Relaxed structures: R-3m Sr3P2O8(01-12) on R-3c LaAlO3(10-14)

1 cell of Sr3P2O8(01-12) on 1 of LaAlO3(10-14), with [2-1-10] along [1-210]; the film is strained by +3.9% and −0.3% in the plane and −1.0% along its normal. The learned potential PET-MAD placed the film on the substrate, for up to three pairs of terminations. DFT then relaxed up to 6 Å on each side of the interface, with the rest of the substrate held and the rest of the film rigid, and the same atoms of each slab alone.

The interface (14 Al, 14 La, 82 O, 10 P and 15 Sr atoms), relaxed in r2SCAN+rVV10:
135
Lattice="5.3496 0 0 0 7.5583 0 0 0 53.76" pbc="T T F"
O 4.331 3.742 6.948
O 4.316 7.544 6.992
O 2.484 1.871 7.856
La 5.292 1.87 7.949
O 2.603 5.635 7.915
La 5.268 5.641 7.913
Al 2.841 3.738 8.038
Al 2.821 7.549 8.06
O 1.249 7.492 9.137
O 1.307 3.794 9.214
O 3.873 0.053 9.531
O 3.935 3.668 9.464
O 5.26 5.645 10.635
O 0.126 1.863 10.674
La 2.646 1.879 10.699
Al 5.344 3.751 10.654
La 2.647 5.626 10.652
Al 0.007 7.535 10.653
O 1.434 7.44 11.895
O 4.011 3.67 12.009
O 1.331 3.849 11.998
O 4.123 0.06 12.116
La 0 1.868 13.329
O 2.524 1.868 13.329
Al 2.675 3.758 13.329
La 0 5.647 13.329
O 2.825 5.647 13.329
Al 2.675 7.537 13.329
O 4.087 3.655 14.589
O 1.262 7.434 14.589
O 3.937 0.089 14.739
O 1.413 3.868 14.739
O 0.15 1.875 15.999
La 2.675 1.875 15.999
Al 0 3.765 15.999
La 2.675 5.654 15.999
O 5.199 5.654 15.999
Al 0 7.544 15.999
O 3.937 3.662 17.259
O 1.413 7.441 17.259
O 4.087 0.096 17.409
O 1.262 3.875 17.409
La 0 1.882 18.669
O 2.524 1.882 18.669
Al 2.675 3.772 18.669
La 0 5.662 18.669
O 2.825 5.662 18.669
Al 2.675 7.551 18.669
O 4.13 3.655 19.879
O 4.013 0.117 19.994
O 1.344 7.461 20.032
O 1.45 3.87 20.136
La 2.668 1.88 21.263
O 5.212 5.669 21.285
O 0.164 1.886 21.37
Al 5.345 3.806 21.367
La 2.65 5.682 21.37
Al 5.323 7.53 21.36
O 3.843 3.679 22.442
O 3.913 0.109 22.552
O 1.145 3.894 22.944
O 1.211 7.448 22.883
Al 2.781 3.787 23.868
Al 2.752 7.551 23.91
O 2.468 1.922 24.015
La 5.343 1.866 23.971
O 2.704 5.65 23.997
La 5.232 5.701 24.467
O 4.128 3.698 25.112
O 3.983 0.056 25.184
O 0.876 1.163 26.249
Sr 3.324 1.902 26.689
O 0.717 6.229 26.701
P 0.742 0.08 27.345
O 2.003 3.45 28.127
O 4.827 0.278 28.217
O 4.762 3.403 28.191
O 1.98 0.192 28.277
Sr 3.426 5.575 28.256
P 0.723 3.608 28.971
O 0.717 5.016 29.607
Sr 3.421 1.969 29.977
O 0.767 2.505 30.074
O 3.427 6.713 30.506
Sr 0.749 7.274 30.601
O 3.417 4.223 30.956
P 3.424 5.615 31.602
O 2.167 1.358 32.252
O 4.684 1.355 32.256
Sr 0.75 3.569 32.369
O 2.165 5.78 32.486
O 4.683 5.78 32.487
P 3.424 1.527 33.14
O 3.425 2.927 33.778
Sr 0.749 7.433 34.094
O 3.42 0.416 34.216
O 0.749 4.663 34.683
Sr 3.424 5.206 34.805
O 0.749 2.153 35.125
P 0.749 3.553 35.761
O 2.009 6.858 36.416
O 4.842 6.861 36.412
Sr 3.425 1.514 36.529
O 2.008 3.724 36.647
O 4.839 3.725 36.646
P 0.749 7.031 37.3
O 0.75 0.871 37.938
Sr 3.424 5.378 38.254
O 0.745 5.919 38.376
O 3.424 2.607 38.843
Sr 0.749 3.151 38.965
O 3.423 0.098 39.285
P 3.424 1.498 39.921
O 2.167 4.806 40.572
O 4.684 4.803 40.575
Sr 0.75 7.017 40.689
O 2.165 1.669 40.806
O 4.683 1.669 40.806
P 3.424 4.975 41.46
O 3.432 6.365 42.106
Sr 0.764 3.326 42.516
O 3.406 3.873 42.55
O 0.801 0.548 43.014
Sr 3.465 1.06 43.039
O 0.72 5.621 43.502
P 0.738 7.027 44.143
O 4.746 2.622 44.673
Sr 3.526 5.037 44.769
O 4.768 7.241 44.916
O 2.027 7.194 44.986
O 1.88 2.992 45.051
P 0.48 2.978 45.776
Sr 3.284 1.261 46.337
O 0.075 4.345 46.301
O 0.497 1.859 46.83

The strained slab of R-3m Sr3P2O8(01-12) alone (40 O, 10 P and 15 Sr atoms), relaxed in r2SCAN+rVV10:
65
Lattice="5.3496 0 0 0 7.5583 0 0 0 33.6" pbc="T T F"
O 0.496 1.158 6.498
Sr 3.291 1.767 6.98
O 0.087 6.242 7.04
P 0.487 0.052 7.562
O 1.887 0.05 8.286
O 2.038 3.393 8.344
O 4.78 3.351 8.41
Sr 3.527 5.554 8.581
O 4.75 0.412 8.661
P 0.749 3.567 9.185
O 0.732 4.976 9.819
Sr 3.469 1.986 10.281
O 0.81 2.489 10.316
O 3.418 6.737 10.79
Sr 0.768 7.27 10.809
O 3.437 4.245 11.209
P 3.43 5.629 11.875
O 2.174 1.359 12.522
O 4.691 1.356 12.526
Sr 0.757 3.57 12.639
O 2.172 5.781 12.756
O 4.69 5.781 12.757
P 3.431 1.529 13.41
O 3.432 2.928 14.048
Sr 0.756 7.434 14.364
O 3.427 0.418 14.486
O 0.757 4.664 14.953
Sr 3.431 5.207 15.074
O 0.756 2.154 15.395
P 0.756 3.554 16.031
O 2.016 6.859 16.686
O 4.849 6.862 16.682
Sr 3.432 1.515 16.799
O 2.015 3.726 16.916
O 4.847 3.726 16.916
P 0.756 7.032 17.57
O 0.757 0.873 18.208
Sr 3.431 5.379 18.524
O 0.752 5.92 18.646
O 3.431 2.609 19.113
Sr 0.756 3.152 19.234
O 3.431 0.099 19.555
P 3.431 1.499 20.191
O 2.174 4.807 20.841
O 4.691 4.804 20.845
Sr 0.757 7.018 20.959
O 2.172 1.671 21.076
O 4.69 1.67 21.076
P 3.431 4.976 21.73
O 3.439 6.366 22.376
Sr 0.771 3.327 22.786
O 3.413 3.874 22.82
O 0.808 0.55 23.283
Sr 3.472 1.061 23.309
O 0.727 5.622 23.772
P 0.745 7.028 24.413
O 4.753 2.623 24.943
Sr 3.533 5.038 25.039
O 4.775 7.242 25.186
O 1.888 2.994 25.321
O 2.034 7.195 25.255
P 0.487 2.979 26.046
Sr 3.291 1.262 26.606
O 0.083 4.347 26.571
O 0.504 1.861 27.099

The interface (14 Al, 14 La, 82 O, 10 P and 15 Sr atoms), relaxed in r2SCAN+rVV10:
135
Lattice="5.3496 0 0 0 7.5583 0 0 0 53.76" pbc="T T F"
O 1.676 3.75 6.959
O 3.669 7.53 6.961
O 0.037 1.844 7.932
La 2.666 1.843 7.909
La 2.683 5.625 7.908
O 5.315 5.625 7.93
Al 0.211 3.741 8.05
Al 5.137 7.52 8.051
O 3.907 3.704 9.059
O 1.441 7.483 9.064
O 4.159 0.001 9.56
O 1.188 3.781 9.559
O 2.598 1.855 10.636
Al 2.676 3.744 10.642
O 2.753 5.633 10.637
Al 2.672 7.523 10.643
La 0.007 1.851 10.663
La 5.341 5.63 10.663
O 4.128 3.674 11.856
O 1.222 7.453 11.857
O 3.88 0.045 12.124
O 1.469 3.824 12.124
O 0.15 1.861 13.318
La 2.675 1.861 13.318
Al 0 3.75 13.318
La 2.675 5.64 13.318
O 5.199 5.64 13.318
Al 0 7.53 13.318
O 3.937 3.647 14.578
O 1.413 7.427 14.578
O 4.087 0.081 14.728
O 1.262 3.861 14.728
La 0 1.868 15.987
O 2.524 1.868 15.987
Al 2.675 3.758 15.987
La 0 5.647 15.987
O 2.825 5.647 15.987
Al 2.675 7.537 15.987
O 4.087 3.655 17.247
O 1.262 7.434 17.247
O 3.937 0.089 17.397
O 1.413 3.868 17.397
O 0.15 1.875 18.657
La 2.675 1.875 18.657
Al 0 3.765 18.657
La 2.675 5.654 18.657
O 5.199 5.654 18.657
Al 0 7.544 18.657
O 1.48 7.461 19.839
O 3.889 3.688 19.866
O 4.139 0.066 20.143
O 1.215 3.854 20.143
La 0.003 1.883 21.319
O 2.564 1.89 21.322
O 2.772 5.66 21.348
La 5.324 5.662 21.284
Al 2.668 0.012 21.355
Al 2.684 3.758 21.352
O 1.152 7.463 22.375
O 4.162 3.739 22.456
O 3.842 0.08 22.965
O 1.49 3.836 22.983
Al 0.182 0.027 23.852
Al 5.222 3.74 23.886
O 0.09 1.872 23.959
La 2.655 5.68 24.067
O 5.255 5.724 24.064
La 2.658 1.935 24.379
O 1.564 7.518 25.022
O 4.059 3.743 25.194
O 2.002 4.911 26.321
Sr 5.016 5.568 26.688
O 1.995 2.418 26.75
P 2.175 3.807 27.387
O 3.591 7.174 28.038
O 3.503 3.936 28.169
O 0.991 7.118 28.22
Sr 5.07 1.749 28.278
O 1.006 4.006 28.404
P 2.339 7.335 28.933
O 2.348 1.189 29.562
Sr 5.014 5.696 29.986
O 2.428 6.247 30.052
O 4.994 2.876 30.521
Sr 2.341 3.431 30.611
O 5.019 0.385 30.959
P 5.007 1.775 31.611
O 0.917 5.068 32.263
O 3.751 5.072 32.259
Sr 2.333 7.282 32.376
O 0.917 1.935 32.494
O 3.748 1.935 32.493
P 5.008 5.241 33.147
O 5.009 6.64 33.785
Sr 2.333 3.588 34.102
O 5.004 4.13 34.223
O 2.333 0.818 34.691
Sr 5.007 1.361 34.812
O 2.332 5.866 35.132
P 2.333 7.266 35.769
O 1.076 3.016 36.419
O 3.592 3.013 36.423
Sr 5.008 5.227 36.536
O 1.073 7.438 36.653
O 3.592 7.438 36.654
P 2.333 3.186 37.307
O 2.334 4.585 37.945
Sr 5.008 1.533 38.261
O 2.329 2.075 38.383
O 5.008 6.321 38.85
Sr 2.332 6.864 38.972
O 5.007 3.811 39.292
P 5.007 5.211 39.928
O 0.917 0.958 40.583
O 3.751 0.961 40.579
Sr 2.333 3.172 40.696
O 0.917 5.383 40.814
O 3.748 5.383 40.813
P 5.008 1.131 41.467
O 5.015 2.52 42.114
Sr 2.347 7.039 42.524
O 4.99 0.028 42.557
O 2.385 4.262 43.021
Sr 5.048 4.774 43.047
O 2.303 1.776 43.51
P 2.321 3.182 44.15
O 0.98 6.335 44.68
Sr 5.11 1.192 44.776
O 1.002 3.396 44.923
O 3.61 3.349 44.993
O 3.464 6.706 45.059
P 2.063 6.692 45.784
O 1.659 0.501 46.308
Sr 4.868 4.974 46.344
O 2.08 5.573 46.837

The interface (14 Al, 14 La, 82 O, 10 P and 15 Sr atoms), relaxed in r2SCAN+rVV10:
135
Lattice="5.3496 0 0 0 7.5583 0 0 0 53.76" pbc="T T F"
O 3.652 3.746 6.959
O 1.693 7.523 6.956
O 0.055 1.879 7.919
La 2.665 1.887 7.923
La 2.684 5.663 7.923
O 5.296 5.656 7.921
Al 5.129 3.759 8.043
Al 0.22 7.539 8.043
O 3.93 0.034 9.101
O 1.417 3.813 9.106
O 4.14 3.696 9.533
O 1.208 7.476 9.532
O 2.571 1.865 10.649
O 2.78 5.645 10.648
La 0.002 1.863 10.671
Al 2.689 3.753 10.655
La 5.347 5.641 10.672
Al 2.66 7.532 10.654
O 4.055 0.058 11.945
O 1.296 3.838 11.947
O 3.959 3.661 12.055
O 1.392 7.439 12.056
O 0.15 1.861 13.33
La 2.675 1.861 13.33
Al 0 3.75 13.33
La 2.675 5.64 13.33
O 5.199 5.64 13.33
Al 0 7.53 13.33
O 3.937 3.647 14.59
O 1.413 7.427 14.59
O 4.087 0.081 14.74
O 1.262 3.861 14.74
La 0 1.868 16
O 2.524 1.868 16
Al 2.675 3.758 16
La 0 5.647 16
O 2.825 5.647 16
Al 2.675 7.537 16
O 4.087 3.655 17.259
O 1.262 7.434 17.259
O 3.937 0.089 17.409
O 1.413 3.868 17.409
O 0.15 1.875 18.669
La 2.675 1.875 18.669
Al 0 3.765 18.669
La 2.675 5.654 18.669
O 5.199 5.654 18.669
Al 0 7.544 18.669
O 1.399 3.868 19.933
O 3.976 0.09 19.969
O 4.064 3.669 20.075
O 1.296 7.439 20.068
O 2.525 1.862 21.338
La 5.345 1.881 21.339
O 2.808 5.653 21.349
La 5.33 5.659 21.295
Al 2.652 3.743 21.364
Al 2.699 7.554 21.364
O 1.179 3.895 22.428
O 4.118 0.036 22.531
O 3.872 3.651 22.931
O 1.447 7.436 22.951
Al 5.22 0.015 23.919
Al 0.196 3.73 23.881
O 0.125 1.885 23.971
La 2.655 5.622 24.066
O 5.218 5.572 24.114
La 2.666 1.808 24.391
O 1.6 3.796 25.036
O 4.088 0.05 25.251
O 1.96 6.458 26.292
Sr 4.984 5.768 26.713
O 2.007 1.378 26.773
P 2.143 7.534 27.388
O 3.542 4.161 28.058
O 0.941 4.202 28.223
O 3.456 7.368 28.189
Sr 4.999 2.016 28.279
O 0.96 7.334 28.387
P 2.286 3.993 28.945
O 2.3 2.582 29.578
Sr 4.955 5.629 29.994
O 2.361 5.083 30.063
O 4.939 0.892 30.524
Sr 2.282 0.335 30.617
O 4.962 3.382 30.967
P 4.949 1.992 31.616
O 0.86 6.256 32.269
O 3.693 6.252 32.265
Sr 2.276 4.042 32.382
O 0.859 1.831 32.5
O 3.691 1.83 32.499
P 4.95 6.083 33.153
O 4.951 4.684 33.791
Sr 2.275 0.177 34.107
O 4.946 7.194 34.229
O 2.276 2.948 34.696
Sr 4.95 2.405 34.818
O 2.275 5.457 35.138
P 2.275 4.057 35.774
O 1.018 0.749 36.425
O 3.535 0.752 36.428
Sr 4.951 6.097 36.542
O 1.016 3.886 36.659
O 3.534 3.886 36.659
P 2.275 0.58 37.313
O 2.276 6.739 37.951
Sr 4.95 2.232 38.267
O 2.271 1.691 38.389
O 4.95 5.003 38.856
Sr 2.275 4.46 38.977
O 4.949 7.513 39.298
P 4.95 6.112 39.934
O 0.86 2.808 40.588
O 3.693 2.804 40.584
Sr 2.276 0.594 40.702
O 0.859 5.941 40.819
O 3.691 5.941 40.819
P 4.95 2.635 41.473
O 4.958 1.245 42.119
Sr 2.29 4.285 42.529
O 4.932 3.737 42.562
O 2.328 7.062 43.026
Sr 4.991 6.55 43.052
O 2.246 1.989 43.515
P 2.264 0.583 44.156
O 0.922 4.989 44.686
Sr 5.052 2.573 44.782
O 0.945 0.369 44.929
O 3.553 0.417 44.998
O 3.407 4.618 45.064
P 2.006 4.632 45.789
O 1.602 3.265 46.314
Sr 4.81 6.35 46.349
O 2.023 5.751 46.842
